Relaxed crystal structures

UB4 (P4/mbm), relaxed in PBE:
{"group": "P4/mbm", "cell": {"a": 7.023, "c": 3.949}, "sites": [["U", "4g", 0.1902, 0.6902, 0], ["B", "4e", 0, 0, 0.2001], ["B", "4h", 0.4131, 0.9131, 0.5], ["B", "8j", 0.0386, 0.179, 0.5]]}

PaB4 (P4/mbm), relaxed in PBE:
{"group": "P4/mbm", "cell": {"a": 7.103, "c": 4.005}, "sites": [["Pa", "4g", 0.1895, 0.6895, 0], ["B", "4e", 0, 0, 0.1996], ["B", "4h", 0.4121, 0.9121, 0.5], ["B", "8j", 0.0386, 0.178, 0.5]]}

TaB4 (P4/mbm), relaxed in PBE:
{"group": "P4/mbm", "cell": {"a": 6.893, "c": 3.942}, "sites": [["Ta", "4g", 0.1327, 0.6327, 0], ["B", "4e", 0, 0, 0.1995], ["B", "4h", 0.4135, 0.9135, 0.5], ["B", "8j", 0.0298, 0.1806, 0.5]]}

ScB4 (P4/mbm), relaxed in PBE:
{"group": "P4/mbm", "cell": {"a": 6.943, "c": 3.914}, "sites": [["Sc", "4g", 0.1792, 0.6792, 0], ["B", "4e", 0, 0, 0.2021], ["B", "4h", 0.4143, 0.9143, 0.5], ["B", "8j", 0.0379, 0.1785, 0.5]]}

Nb2B3 (P4/mbm), relaxed in PBE:
{"group": "P4/mbm", "cell": {"a": 7.825, "c": 3.914}, "sites": [["Nb", "4g", 0.1563, 0.6563, 0], ["B", "4e", 0, 0, 0.1978], ["Nb", "4h", 0.3641, 0.8641, 0.5], ["B", "8j", 0.1529, 0.0668, 0.5]]}

HfB4 (P4/mbm), relaxed in PBE:
{"group": "P4/mbm", "cell": {"a": 6.885, "c": 3.915}, "sites": [["Hf", "4g", 0.1713, 0.6713, 0], ["B", "4e", 0, 0, 0.2], ["B", "4h", 0.4142, 0.9142, 0.5], ["B", "8j", 0.0373, 0.1796, 0.5]]}
